Relaxed structures: Sr2Ca2Si3GeN4

In Sr2Ca2Si3GeN4, every Si atom was replaced by Ga or Sn. Each began in the structure of Sr2Ca2Si3GeN4, and the atoms and the lattice relaxed within its symmetry.

Sr2Ca2Si3GeN4 (Pm), relaxed in HSE06:
{"group": "Pm", "cell": {"a": 7.204, "b": 3.674, "c": 7.393, "beta": 90.27}, "sites": [["Ca", "1a", 0.8394, 0, 0.2461], ["Ca", "1b", 0.1595, 0.5, 0.0059], ["Ge", "1a", 0.4303, 0, 0.2414], ["N", "1a", 0.1739, 0, 0.2382], ["N", "1a", 0.1943, 0, 0.7647], ["N", "1b", 0.809, 0.5, 0.0085], ["N", "1b", 0.8094, 0.5, 0.4889], ["Si", "1a", 0.43, 0, 0.7628], ["Si", "1b", 0.5724, 0.5, 0.9939], ["Si", "1b", 0.575, 0.5, 0.5008], ["Sr", "1a", 0.8395, 0, 0.7514], ["Sr", "1b", 0.1674, 0.5, 0.4972]]}

Sr2Ca2Si3GeN4 (Pm), relaxed in HISS:
{"group": "Pm", "cell": {"a": 7.185, "b": 3.653, "c": 7.374, "beta": 90.24}, "sites": [["Ca", "1a", 0.8399, 0, 0.2462], ["Ca", "1b", 0.1589, 0.5, 0.0059], ["Ge", "1a", 0.4303, 0, 0.2413], ["N", "1a", 0.1755, 0, 0.2382], ["N", "1a", 0.1957, 0, 0.7646], ["N", "1b", 0.8077, 0.5, 0.0085], ["N", "1b", 0.8078, 0.5, 0.489], ["Si", "1a", 0.4301, 0, 0.7627], ["Si", "1b", 0.5725, 0.5, 0.9941], ["Si", "1b", 0.5746, 0.5, 0.5007], ["Sr", "1a", 0.8401, 0, 0.7514], ["Sr", "1b", 0.1667, 0.5, 0.4972]]}

Sr2Ca2Ga3GeN4 (Pm), relaxed in HSE06:
{"group": "Pm", "cell": {"a": 7.416, "b": 3.682, "c": 7.584, "beta": 90.17}, "sites": [["Ca", "1a", 0.7532, 0, 0.151], ["Ca", "1b", 0.0005, 0.5, 0.8516], ["Ga", "1a", 0.2375, 0, 0.5824], ["Ga", "1b", 0.506, 0.5, 0.4198], ["Ga", "1b", 0.9977, 0.5, 0.4186], ["Ge", "1a", 0.7586, 0, 0.5807], ["N", "1a", 0.2364, 0, 0.8254], ["N", "1a", 0.7614, 0, 0.8186], ["N", "1b", 0.5151, 0.5, 0.1772], ["N", "1b", 0.9871, 0.5, 0.1746], ["Sr", "1a", 0.2487, 0, 0.157], ["Sr", "1b", 0.4979, 0.5, 0.8433]]}

Sr2Ca2Ga3GeN4 (Pm), relaxed in HISS:
{"group": "Pm", "cell": {"a": 7.387, "b": 3.663, "c": 7.569, "beta": 90.15}, "sites": [["Ca", "1a", 0.753, 0, 0.1504], ["Ca", "1b", 0.0006, 0.5, 0.8524], ["Ga", "1a", 0.2373, 0, 0.5828], ["Ga", "1b", 0.5056, 0.5, 0.4195], ["Ga", "1b", 0.9977, 0.5, 0.4181], ["Ge", "1a", 0.7591, 0, 0.5808], ["N", "1a", 0.2365, 0, 0.824], ["N", "1a", 0.7615, 0, 0.8168], ["N", "1b", 0.5149, 0.5, 0.1787], ["N", "1b", 0.9871, 0.5, 0.1761], ["Sr", "1a", 0.2488, 0, 0.1565], ["Sr", "1b", 0.4978, 0.5, 0.8439]]}

Sr2Ca2Sn3GeN4 (Pm), relaxed in HSE06:
{"group": "Pm", "cell": {"a": 7.698, "b": 3.848, "c": 7.75, "beta": 90.03}, "sites": [["Ca", "1a", 0.8614, 0, 0.7539], ["Ca", "1b", 0.1448, 0.5, 0.9978], ["Ge", "1a", 0.4168, 0, 0.7535], ["N", "1a", 0.1635, 0, 0.238], ["N", "1a", 0.1777, 0, 0.761], ["N", "1b", 0.833, 0.5, 0.5181], ["N", "1b", 0.8374, 0.5, 0.9844], ["Sn", "1a", 0.4273, 0, 0.245], ["Sn", "1b", 0.5685, 0.5, 0.5165], ["Sn", "1b", 0.5705, 0.5, 0.9825], ["Sr", "1a", 0.8479, 0, 0.2467], ["Sr", "1b", 0.1512, 0.5, 0.5026]]}

Sr2Ca2Sn3GeN4 (Pm), relaxed in HISS:
{"group": "Pm", "cell": {"a": 7.669, "b": 3.831, "c": 7.705, "beta": 90.04}, "sites": [["Ca", "1a", 0.8618, 0, 0.7537], ["Ca", "1b", 0.1444, 0.5, 0.9977], ["Ge", "1a", 0.4181, 0, 0.7537], ["N", "1a", 0.1652, 0, 0.2384], ["N", "1a", 0.1799, 0, 0.7606], ["N", "1b", 0.831, 0.5, 0.5176], ["N", "1b", 0.8354, 0.5, 0.9842], ["Sn", "1a", 0.4279, 0, 0.2452], ["Sn", "1b", 0.5676, 0.5, 0.5165], ["Sn", "1b", 0.5698, 0.5, 0.9827], ["Sr", "1a", 0.8483, 0, 0.247], ["Sr", "1b", 0.1506, 0.5, 0.5028]]}

Sr2Ca2Ga3GeN4 (Pm), held on the lattice of Sr2Ca2Si3GeN4, relaxed in PBEsol:
{"group": "Pm", "cell": {"a": 7.176, "b": 3.648, "c": 7.327, "beta": 90.09}, "sites": [["Ca", "1a", 0.8469, 0, 0.2462], ["Ca", "1b", 0.1519, 0.5, 0.0004], ["Ga", "1a", 0.4237, 0, 0.7615], ["Ga", "1b", 0.5746, 0.5, 0.4944], ["Ga", "1b", 0.5751, 0.5, 0.0019], ["Ge", "1a", 0.4254, 0, 0.2423], ["N", "1a", 0.1707, 0, 0.7645], ["N", "1a", 0.175, 0, 0.2389], ["N", "1b", 0.8273, 0.5, 0.4839], ["N", "1b", 0.83, 0.5, 0.0127], ["Sr", "1a", 0.8398, 0, 0.751], ["Sr", "1b", 0.1596, 0.5, 0.5022]]}

Sr2Ca2Ga3GeN4 (Pm), held on the lattice of Sr2Ca2Si3GeN4, relaxed in HSE06:
{"group": "Pm", "cell": {"a": 7.204, "b": 3.676, "c": 7.391, "beta": 90.26}, "sites": [["Ca", "1a", 0.8486, 0, 0.2459], ["Ca", "1b", 0.1503, 0.5, 0.0003], ["Ga", "1a", 0.4214, 0, 0.7631], ["Ga", "1b", 0.5765, 0.5, 0.4914], ["Ga", "1b", 0.5771, 0.5, 0.0028], ["Ge", "1a", 0.4236, 0, 0.2426], ["N", "1a", 0.171, 0, 0.7642], ["N", "1a", 0.1766, 0, 0.2393], ["N", "1b", 0.8267, 0.5, 0.4839], ["N", "1b", 0.8294, 0.5, 0.0127], ["Sr", "1a", 0.8405, 0, 0.7508], ["Sr", "1b", 0.1583, 0.5, 0.5028]]}

Sr2Ca2Ga3GeN4 (Pm), held on the lattice of Sr2Ca2Si3GeN4, relaxed in HISS:
{"group": "Pm", "cell": {"a": 7.186, "b": 3.656, "c": 7.367, "beta": 90.23}, "sites": [["Ca", "1a", 0.8493, 0, 0.246], ["Ca", "1b", 0.1496, 0.5, 0.0002], ["Ga", "1a", 0.421, 0, 0.7633], ["Ga", "1b", 0.5768, 0.5, 0.4915], ["Ga", "1b", 0.5776, 0.5, 0.003], ["Ge", "1a", 0.4234, 0, 0.2423], ["N", "1a", 0.1722, 0, 0.7642], ["N", "1a", 0.1783, 0, 0.2393], ["N", "1b", 0.8253, 0.5, 0.484], ["N", "1b", 0.8281, 0.5, 0.0127], ["Sr", "1a", 0.8409, 0, 0.7507], ["Sr", "1b", 0.1576, 0.5, 0.5029]]}
